Relaxed surfaces of Pt2W3O12 (Cmm2)

Miller indices refer to the conventional cell with roughly a = 6.5 Å, b = 7.0 Å, c = 9.1 Å. A slab's termination, or an adsorbate's site, needn't be the most stable one. Unless it was free, the lattice is the bulk crystal's, which may come from another functional.

A (100) slab (72 O, 12 Pt and 18 W atoms), relaxed in RPBE:
102
Lattice="9.0417 0 0 0 13.5635 0 0 0 25.7121" pbc="T T F"
O 1.621 3.382 7.119
O 1.621 10.164 7.119
O 7.789 6.776 8.034
O 7.789 13.558 8.034
O 4.598 6.776 8.207
O 4.598 13.558 8.207
W 1.658 3.384 8.824
W 1.658 10.166 8.824
O 2.796 1.87 9.141
O 2.796 4.899 9.139
O 2.796 8.652 9.141
O 2.796 11.68 9.139
O 6.287 1.887 9.178
O 6.288 4.882 9.176
W 6.35 6.775 9.198
O 6.288 8.669 9.178
O 6.288 11.664 9.176
W 6.35 13.557 9.198
O 0.206 2.098 9.295
Pt 7.599 3.384 9.331
O 0.206 4.671 9.291
Pt 0.284 6.775 9.328
O 0.206 8.88 9.295
Pt 7.599 10.166 9.331
O 0.206 11.452 9.291
Pt 0.283 13.557 9.328
W 3.178 6.775 9.427
W 3.178 13.557 9.427
O 4.295 6.775 10.754
O 4.295 13.556 10.754
O 1.628 6.775 10.856
O 7.176 6.775 10.86
O 1.628 13.556 10.856
O 7.176 13.557 10.86
O 1.569 3.388 11.493
O 1.569 10.17 11.493
O 4.376 3.388 11.607
O 7.43 3.389 11.558
O 4.376 10.17 11.607
O 7.43 10.171 11.558
O 8.953 1.256 12.854
O 2.701 1.407 12.854
O 5.965 1.506 12.854
W 2.867 3.387 12.856
W 5.861 3.387 12.856
Pt 8.976 3.387 12.856
O 5.965 5.268 12.858
O 2.701 5.367 12.858
O 8.953 5.518 12.858
W 1.527 6.778 12.856
Pt 7.262 6.778 12.856
O 8.953 8.038 12.854
O 2.701 8.189 12.854
O 5.965 8.288 12.854
W 2.867 10.169 12.856
W 5.861 10.169 12.856
Pt 8.976 10.169 12.856
O 5.965 12.049 12.858
O 2.701 12.149 12.858
O 8.953 12.3 12.858
W 1.527 13.56 12.856
Pt 7.262 13.56 12.856
O 4.376 3.386 14.105
O 4.376 10.168 14.105
O 1.569 3.386 14.219
O 7.43 3.385 14.154
O 1.569 10.168 14.219
O 7.43 10.167 14.154
O 1.628 -0.001 14.856
O 1.628 6.781 14.856
O 7.176 6.78 14.852
O 7.176 13.562 14.852
O 4.295 -0.001 14.958
O 4.295 6.781 14.958
W 3.178 -0.001 16.285
W 3.178 6.78 16.285
O 0.206 2.103 16.421
Pt 7.599 3.389 16.381
O 0.206 4.675 16.417
Pt 0.283 6.78 16.384
O 0.206 8.885 16.421
Pt 7.599 10.171 16.381
O 0.206 11.457 16.417
Pt 0.284 13.562 16.384
O 6.288 1.892 16.536
O 6.287 4.887 16.534
W 6.35 6.78 16.514
O 6.288 8.673 16.536
O 6.288 11.668 16.535
W 6.35 13.562 16.514
O 2.796 1.875 16.573
O 2.796 4.904 16.571
O 2.796 8.657 16.573
O 2.796 11.686 16.571
W 1.658 3.39 16.888
W 1.658 10.171 16.888
O 4.598 6.78 17.505
O 4.598 13.562 17.505
O 7.789 6.779 17.678
O 7.789 13.561 17.679
O 1.621 3.391 18.593
O 1.621 10.173 18.593

A (100) slab with O added as an adsorbate (73 O, 12 Pt and 18 W atoms), relaxed in RPBE with the first 72 atoms held:
103
Lattice="9.0417 0 0 0 13.5635 0 0 0 25.7121" pbc="T T F"
O 1.903 3.407 5.893
O 1.903 10.189 5.893
O 7.851 6.777 6.587
O 7.85 13.559 6.587
O 4.651 6.752 7.125
O 4.651 13.534 7.124
W 1.757 3.426 7.591
W 1.757 10.208 7.591
Pt 7.748 3.393 7.703
O 6.477 4.821 7.674
Pt 7.748 10.174 7.703
O 6.477 11.603 7.674
W 6.462 0.021 7.834
O 6.461 1.866 7.771
W 6.462 6.803 7.834
O 6.461 8.647 7.771
Pt 0.267 0.016 7.946
O 0.231 2.092 7.872
O 0.274 4.713 7.855
Pt 0.267 6.798 7.946
O 0.231 8.874 7.872
O 0.274 11.494 7.855
O 2.842 1.884 7.998
O 2.857 4.907 8.017
O 2.842 8.666 7.998
O 2.857 11.689 8.017
W 3.189 0.023 8.351
W 3.189 6.805 8.351
O 1.543 0.001 9.558
O 7.061 6.64 9.574
O 1.543 6.782 9.559
O 7.061 13.422 9.574
O 4.193 0.044 9.726
O 4.193 6.826 9.726
O 1.439 3.385 10.249
O 1.439 10.167 10.249
O 4.229 3.395 10.354
O 7.292 3.404 10.362
O 4.229 10.176 10.354
O 7.292 10.185 10.362
O 8.849 1.265 11.588
O 2.556 1.396 11.612
O 5.817 1.479 11.577
W 2.816 3.387 11.606
W 5.87 3.387 11.606
Pt 8.883 3.387 11.606
O 5.817 5.295 11.635
O 2.556 5.377 11.6
O 8.849 5.509 11.624
W 1.394 6.778 11.606
Pt 7.131 6.778 11.606
O 8.849 8.047 11.588
O 2.556 8.178 11.612
O 5.817 8.261 11.577
W 2.816 10.169 11.606
W 5.87 10.169 11.606
Pt 8.883 10.169 11.606
O 5.817 12.076 11.635
O 2.556 12.159 11.6
O 8.849 12.291 11.624
W 1.394 13.56 11.606
Pt 7.131 13.56 11.606
O 7.292 3.37 12.85
O 7.292 10.152 12.85
O 4.229 3.379 12.859
O 4.229 10.161 12.859
O 1.439 3.389 12.963
O 1.439 10.17 12.963
O 7.061 0.134 13.639
O 7.061 6.916 13.638
O 1.543 6.773 13.654
O 1.543 13.555 13.654
O 4.21 13.513 13.68
O 4.297 6.805 13.961
Pt 8.929 6.794 14.96
W 3.086 13.535 14.992
O 9.01 4.645 15.113
O 0.032 8.922 15.136
O 0.069 2.074 15.217
O 2.774 4.787 15.194
O 2.774 8.744 15.23
O 0.023 11.481 15.239
Pt 0.137 13.546 15.171
O 2.687 1.848 15.292
O 6.192 4.937 15.344
W 3.07 6.731 15.288
W 6.105 6.787 15.324
O 2.684 11.703 15.321
W 6.263 13.543 15.316
Pt 7.502 3.397 15.397
O 6.22 8.735 15.421
Pt 7.515 10.191 15.405
O 6.219 11.709 15.391
O 6.223 1.995 15.466
W 1.576 3.367 15.541
W 1.59 10.113 15.571
O 4.523 0.05 16.237
O 1.398 6.761 16.193
O 7.678 0.025 16.501
O 4.453 6.776 16.509
O 7.56 6.807 16.483
O 1.55 3.442 17.242
O 1.559 10.106 17.274

A (100) slab with CO added as an adsorbate (1 C, 73 O, 12 Pt and 18 W atoms), relaxed in RPBE with the first 72 atoms held:
104
Lattice="9.0417 0 0 0 13.5635 0 0 0 25.7121" pbc="T T F"
O 1.903 3.407 5.893
O 1.903 10.189 5.893
O 7.851 6.777 6.587
O 7.85 13.559 6.587
O 4.651 6.752 7.125
O 4.651 13.534 7.124
W 1.757 3.426 7.591
W 1.757 10.208 7.591
Pt 7.748 3.393 7.703
O 6.477 4.821 7.674
Pt 7.748 10.174 7.703
O 6.477 11.603 7.674
W 6.462 0.021 7.834
O 6.461 1.866 7.771
W 6.462 6.803 7.834
O 6.461 8.647 7.771
Pt 0.267 0.016 7.946
O 0.231 2.092 7.872
O 0.274 4.713 7.855
Pt 0.267 6.798 7.946
O 0.231 8.874 7.872
O 0.274 11.494 7.855
O 2.842 1.884 7.998
O 2.857 4.907 8.017
O 2.842 8.666 7.998
O 2.857 11.689 8.017
W 3.189 0.023 8.351
W 3.189 6.805 8.351
O 1.543 0.001 9.558
O 7.061 6.64 9.574
O 1.543 6.782 9.559
O 7.061 13.422 9.574
O 4.193 0.044 9.726
O 4.193 6.826 9.726
O 1.439 3.385 10.249
O 1.439 10.167 10.249
O 4.229 3.395 10.354
O 7.292 3.404 10.362
O 4.229 10.176 10.354
O 7.292 10.185 10.362
O 8.849 1.265 11.588
O 2.556 1.396 11.612
O 5.817 1.479 11.577
W 2.816 3.387 11.606
W 5.87 3.387 11.606
Pt 8.883 3.387 11.606
O 5.817 5.295 11.635
O 2.556 5.377 11.6
O 8.849 5.509 11.624
W 1.394 6.778 11.606
Pt 7.131 6.778 11.606
O 8.849 8.047 11.588
O 2.556 8.178 11.612
O 5.817 8.261 11.577
W 2.816 10.169 11.606
W 5.87 10.169 11.606
Pt 8.883 10.169 11.606
O 5.817 12.076 11.635
O 2.556 12.159 11.6
O 8.849 12.291 11.624
W 1.394 13.56 11.606
Pt 7.131 13.56 11.606
O 7.292 3.37 12.85
O 7.292 10.152 12.85
O 4.229 3.379 12.859
O 4.229 10.161 12.859
O 1.439 3.389 12.963
O 1.439 10.17 12.963
O 7.061 0.134 13.639
O 7.061 6.916 13.638
O 1.543 6.773 13.654
O 1.543 13.555 13.654
O 4.205 6.993 13.721
O 4.207 13.376 13.713
O 0.098 4.647 14.943
O 0.087 2.155 14.959
W 3.076 6.897 15.032
W 3.082 13.455 15.027
Pt 0.159 0.107 15.146
Pt 7.453 3.41 15.085
O 6.061 4.889 15.106
Pt 0.157 6.689 15.144
O 2.706 1.858 15.245
O 6.007 1.98 15.221
W 6.252 0.037 15.305
O 2.716 4.929 15.25
W 6.244 6.82 15.301
O 0.117 8.753 15.348
O 0.128 11.613 15.325
O 2.671 8.679 15.413
O 2.686 11.67 15.405
W 1.653 3.395 15.467
O 6.355 8.674 15.545
Pt 7.66 10.194 15.498
O 6.383 11.743 15.474
W 1.347 10.18 15.76
O 4.516 0.046 16.259
O 4.512 6.758 16.264
O 7.676 0.287 16.46
O 7.667 6.536 16.454
C 7.397 3.428 16.94
O 1.447 3.397 17.166
O 1.436 10.191 17.46
O 7.278 3.434 18.073

A (100) slab with CO added as an adsorbate (1 C, 73 O, 12 Pt and 18 W atoms), relaxed in RPBE with the first 72 atoms held:
104
Lattice="9.0417 0 0 0 13.5635 0 0 0 25.7121" pbc="T T F"
O 1.903 3.407 5.893
O 1.903 10.189 5.893
O 7.851 6.777 6.587
O 7.85 13.559 6.587
O 4.651 6.752 7.125
O 4.651 13.534 7.124
W 1.757 3.426 7.591
W 1.757 10.208 7.591
Pt 7.748 3.393 7.703
O 6.477 4.821 7.674
Pt 7.748 10.174 7.703
O 6.477 11.603 7.674
W 6.462 0.021 7.834
O 6.461 1.866 7.771
W 6.462 6.803 7.834
O 6.461 8.647 7.771
Pt 0.267 0.016 7.946
O 0.231 2.092 7.872
O 0.274 4.713 7.855
Pt 0.267 6.798 7.946
O 0.231 8.874 7.872
O 0.274 11.494 7.855
O 2.842 1.884 7.998
O 2.857 4.907 8.017
O 2.842 8.666 7.998
O 2.857 11.689 8.017
W 3.189 0.023 8.351
W 3.189 6.805 8.351
O 1.543 0.001 9.558
O 7.061 6.64 9.574
O 1.543 6.782 9.559
O 7.061 13.422 9.574
O 4.193 0.044 9.726
O 4.193 6.826 9.726
O 1.439 3.385 10.249
O 1.439 10.167 10.249
O 4.229 3.395 10.354
O 7.292 3.404 10.362
O 4.229 10.176 10.354
O 7.292 10.185 10.362
O 8.849 1.265 11.588
O 2.556 1.396 11.612
O 5.817 1.479 11.577
W 2.816 3.387 11.606
W 5.87 3.387 11.606
Pt 8.883 3.387 11.606
O 5.817 5.295 11.635
O 2.556 5.377 11.6
O 8.849 5.509 11.624
W 1.394 6.778 11.606
Pt 7.131 6.778 11.606
O 8.849 8.047 11.588
O 2.556 8.178 11.612
O 5.817 8.261 11.577
W 2.816 10.169 11.606
W 5.87 10.169 11.606
Pt 8.883 10.169 11.606
O 5.817 12.076 11.635
O 2.556 12.159 11.6
O 8.849 12.291 11.624
W 1.394 13.56 11.606
Pt 7.131 13.56 11.606
O 7.292 3.37 12.85
O 7.292 10.152 12.85
O 4.229 3.379 12.859
O 4.229 10.161 12.859
O 1.439 3.389 12.963
O 1.439 10.17 12.963
O 7.061 0.134 13.639
O 7.061 6.916 13.638
O 1.543 6.773 13.654
O 1.543 13.555 13.654
O 4.195 6.864 13.68
O 4.267 13.297 13.722
W 3.097 6.842 15.01
W 3.101 13.347 15.014
Pt 0.241 0.054 15.184
O 0.257 2.078 15.195
Pt 0.156 6.714 15.165
O 0.126 8.725 15.248
O 5.608 2.014 15.349
O 0.119 4.672 15.257
O 2.691 4.935 15.322
O 6.263 4.919 15.35
W 6.29 6.808 15.338
O 0.166 11.559 15.267
O 2.726 11.593 15.334
W 6.215 13.383 15.25
O 3.225 1.938 15.395
Pt 7.536 3.447 15.411
O 2.69 8.664 15.351
O 6.344 11.605 15.39
O 6.328 8.697 15.524
Pt 7.692 10.112 15.456
W 1.537 3.457 15.67
W 1.378 10.103 15.701
C 4.505 2.431 15.982
O 4.534 6.793 16.241
O 4.519 13.383 16.277
O 7.593 0.228 16.35
O 7.727 6.716 16.517
O 4.435 3.166 16.927
O 1.507 3.399 17.37
O 1.459 10.121 17.402

A (100) slab (72 O, 12 Pt and 18 W atoms, net moment 2 μB), relaxed in RPBE with the first 72 atoms held:
102
Lattice="9.0417 0 0 0 13.5635 0 0 0 25.7121" pbc="T T F"
O 1.903 3.407 5.893
O 1.903 10.189 5.893
O 7.851 6.777 6.587
O 7.85 13.559 6.587
O 4.651 6.752 7.125
O 4.651 13.534 7.124
W 1.757 3.426 7.591
W 1.757 10.208 7.591
Pt 7.748 3.393 7.703
O 6.477 4.821 7.674
Pt 7.748 10.174 7.703
O 6.477 11.603 7.674
W 6.462 0.021 7.834
O 6.461 1.866 7.771
W 6.462 6.803 7.834
O 6.461 8.647 7.771
Pt 0.267 0.016 7.946
O 0.231 2.092 7.872
O 0.274 4.713 7.855
Pt 0.267 6.798 7.946
O 0.231 8.874 7.872
O 0.274 11.494 7.855
O 2.842 1.884 7.998
O 2.857 4.907 8.017
O 2.842 8.666 7.998
O 2.857 11.689 8.017
W 3.189 0.023 8.351
W 3.189 6.805 8.351
O 1.543 0.001 9.558
O 7.061 6.64 9.574
O 1.543 6.782 9.559
O 7.061 13.422 9.574
O 4.193 0.044 9.726
O 4.193 6.826 9.726
O 1.439 3.385 10.249
O 1.439 10.167 10.249
O 4.229 3.395 10.354
O 7.292 3.404 10.362
O 4.229 10.176 10.354
O 7.292 10.185 10.362
O 8.849 1.265 11.588
O 2.556 1.396 11.612
O 5.817 1.479 11.577
W 2.816 3.387 11.606
W 5.87 3.387 11.606
Pt 8.883 3.387 11.606
O 5.817 5.295 11.635
O 2.556 5.377 11.6
O 8.849 5.509 11.624
W 1.394 6.778 11.606
Pt 7.131 6.778 11.606
O 8.849 8.047 11.588
O 2.556 8.178 11.612
O 5.817 8.261 11.577
W 2.816 10.169 11.606
W 5.87 10.169 11.606
Pt 8.883 10.169 11.606
O 5.817 12.076 11.635
O 2.556 12.159 11.6
O 8.849 12.291 11.624
W 1.394 13.56 11.606
Pt 7.131 13.56 11.606
O 7.292 3.37 12.85
O 7.292 10.152 12.85
O 4.229 3.379 12.859
O 4.229 10.161 12.859
O 1.439 3.389 12.963
O 1.439 10.17 12.963
O 7.061 0.134 13.639
O 7.061 6.916 13.638
O 1.543 6.773 13.654
O 1.543 13.555 13.654
O 4.189 0.068 13.485
O 4.192 6.627 13.486
W 3.192 0.056 14.865
W 3.195 6.677 14.865
O 2.826 1.892 15.222
O 2.823 4.867 15.239
O 2.884 8.624 15.176
O 2.864 11.708 15.197
O 0.263 1.961 15.289
O 0.23 4.784 15.297
Pt 0.271 6.831 15.262
Pt 0.263 13.471 15.257
W 6.473 6.758 15.382
O 0.3 8.888 15.385
O 0.25 11.415 15.375
O 6.448 11.677 15.417
W 6.473 13.51 15.381
Pt 7.816 3.38 15.495
O 6.515 4.904 15.465
O 6.464 8.735 15.515
Pt 7.751 10.153 15.509
O 6.532 1.971 15.553
W 1.582 3.355 15.618
W 1.867 10.138 15.608
O 4.674 0.042 16.084
O 4.667 6.785 16.085
O 7.859 6.833 16.631
O 7.852 13.509 16.632
O 1.722 3.367 17.313
O 2.019 10.152 17.306
